Relaxed crystal structures

RbNiIO6 (P312), relaxed in r2SCAN+U:
{"group": "P312", "cell": {"a": 4.959, "c": 6.448}, "sites": [["Rb", "1a", 0, 0, 0], ["Ni", "1d", "1/3", "2/3", 0.5], ["I", "1f", "2/3", "1/3", 0.5], ["O", "6l", 0.375, -0.0022, 0.3364]]}

KNi2AlO6 (P-31m), relaxed in r2SCAN+U:
{"group": "P-31m", "cell": {"a": 4.804, "c": 6.505}, "sites": [["K", "1b", 0, 0, 0.5], ["Al", "1a", 0, 0, 0], ["Ni", "2c", "1/3", "2/3", 0], ["O", "6k", 0.3374, 0, 0.1494]]}

LiNiAlO4 (P4122), relaxed in r2SCAN+U:
{"group": "P4_122", "cell": {"a": 5.623, "c": 7.932}, "sites": [["Li", "4c", 0.2489, 0.2489, 0.375], ["Ni", "4a", 0, 0.2494, 0], ["Al", "4b", 0.5, 0.2507, 0], ["O", "8d", -0.0257, 0.2477, 0.2345], ["O", "8d", 0.5281, 0.2464, 0.2389]]}

KNi2GaO6 (P-31m), relaxed in r2SCAN+U:
{"group": "P-31m", "cell": {"a": 4.88, "c": 6.476}, "sites": [["K", "1b", 0, 0, 0.5], ["Ga", "1a", 0, 0, 0], ["Ni", "2c", "1/3", "2/3", 0], ["O", "6k", 0.3489, 0, 0.1523]]}

KNi2AlO6 (R-3), relaxed in r2SCAN+U:
{"group": "R-3", "cell": {"a": 4.818, "c": 19.331}, "sites": [["K", "3a", 0, 0, 0], ["Ni", "6c", 0, 0, 0.1676], ["Al", "3b", 0, 0, 0.5], ["O", "18f", 0.0025, 0.339, 0.55]]}

RbNi2AlO6 (R-3), relaxed in r2SCAN+U:
{"group": "R-3", "cell": {"a": 4.822, "c": 20.301}, "sites": [["Rb", "3a", 0, 0, 0], ["Ni", "6c", 0, 0, 0.1673], ["Al", "3b", 0, 0, 0.5], ["O", "18f", 0.0013, 0.3383, 0.5476]]}

KNi2AlO6 (Cmcm), relaxed in r2SCAN+U:
{"group": "Cmcm", "cell": {"a": 8.327, "b": 4.824, "c": 12.831}, "sites": [["K", "4c", 0, 0.6544, 0.25], ["Al", "4a", 0, 0, 0], ["Ni", "8e", 0.333, 0, 0], ["O", "8f", 0, 0.3378, 0.0752], ["O", "16h", 0.1685, 0.8307, 0.0755]]}

KNi2AlO6 (P63/m), relaxed in r2SCAN+U:
{"group": "P6_3/m", "cell": {"a": 4.817, "c": 12.886}, "sites": [["K", "2c", "1/3", "2/3", 0.25], ["Al", "2b", 0, 0, 0], ["Ni", "4f", "1/3", "2/3", -0.0013], ["O", "12i", 0.3365, -0.0024, 0.0751]]}
